Relaxed structures from a DFT study of the aqueous cleavage of the Si-O bond of Si(NH2)(OH)2-OSiH3 (a cluster model of silicon oxynitride) by OH⁻; 3 further explicit waters

They can include metastable forms and fragments. Learned potentials proposed many of the starting structures.

The reactants' complex (14 H, 1 N, 7 O and 2 Si atoms, charge -1, singlet), relaxed in B3LYP-D4 in a continuum of water:
24
pbc="F F F"
N -0.805 -0.746 1.472
Si -0.942 -0.275 -0.205
O -0.18 1.092 -0.466
O -0.394 -1.573 -1.078
O -2.546 -0.208 -0.631
Si -3.615 0.81 -1.346
O 2.38 -1.612 -0.761
O 1.478 1.904 1.49
O 2.052 0.919 -1.853
O 1.925 -0.952 1.918
H -1.094 -0.036 2.147
H -1.274 -1.619 1.721
H 2.645 1.588 -1.482
H 0.58 -1.717 -1.012
H -3.177 1.167 -2.72
H -4.927 0.122 -1.419
H -3.767 2.059 -0.558
H 2.356 -1.442 0.208
H 1.815 1.046 1.807
H 0.837 1.638 0.771
H 1.187 1.024 -1.341
H 2.419 -0.713 -1.167
H 2.127 -1.524 2.673
H 0.923 -0.953 1.83

The products' complex (14 H, 1 N, 7 O and 2 Si atoms, charge -1, singlet), relaxed in B3LYP-D4 in a continuum of water:
24
pbc="F F F"
N 0.896 -0.607 -2.333
Si 1.901 -0.143 -1.015
O 1.91 1.493 -0.917
O 3.462 -0.604 -1.289
O -1.05 -0.652 1.119
Si -1.816 -1.888 1.819
O -1.689 0.26 -1.319
O -0.782 1.728 2.189
O -0.499 2.614 -0.419
O 1.395 -0.887 0.34
H 0.768 -1.606 -2.495
H 1.053 -0.143 -3.228
H 1.044 1.952 -0.733
H 4.119 -0.413 -0.603
H -2.355 -1.537 3.17
H -0.926 -3.074 2.018
H -2.982 -2.37 1.016
H -0.882 -0.048 -1.797
H -0.885 0.788 1.839
H -1.552 -0.11 -0.402
H -0.583 2.431 0.548
H 0.056 1.727 2.675
H -1.027 1.885 -0.827
H 0.424 -0.797 0.645

An intermediate (14 H, 1 N, 7 O and 2 Si atoms, charge -1, singlet), relaxed in B3LYP-D4 in a continuum of water:
24
pbc="F F F"
N -0.213 0.849 0.999
Si 0.888 -0.337 0.306
O 2.567 -0.097 0.28
O 0.921 -1.167 1.883
O 0.77 0.501 -1.284
Si 1.826 1.41 -2.126
O 0.292 -1.754 -0.413
O -1.853 0.392 -2.182
O -2.737 -0.13 0.518
O -1.662 -1.893 2.573
H -0.189 0.955 2.012
H -0.22 1.767 0.558
H 3.001 -0.382 1.096
H 1.353 -2.032 1.84
H 2.375 2.543 -1.332
H 1.101 1.989 -3.29
H 2.973 0.628 -2.663
H -1.837 0.283 0.715
H -2.189 -1.389 1.922
H -0.907 0.456 -1.912
H 0.17 -1.646 -1.366
H -3.388 0.504 0.854
H -2.313 0.195 -1.342
H -0.729 -1.646 2.354
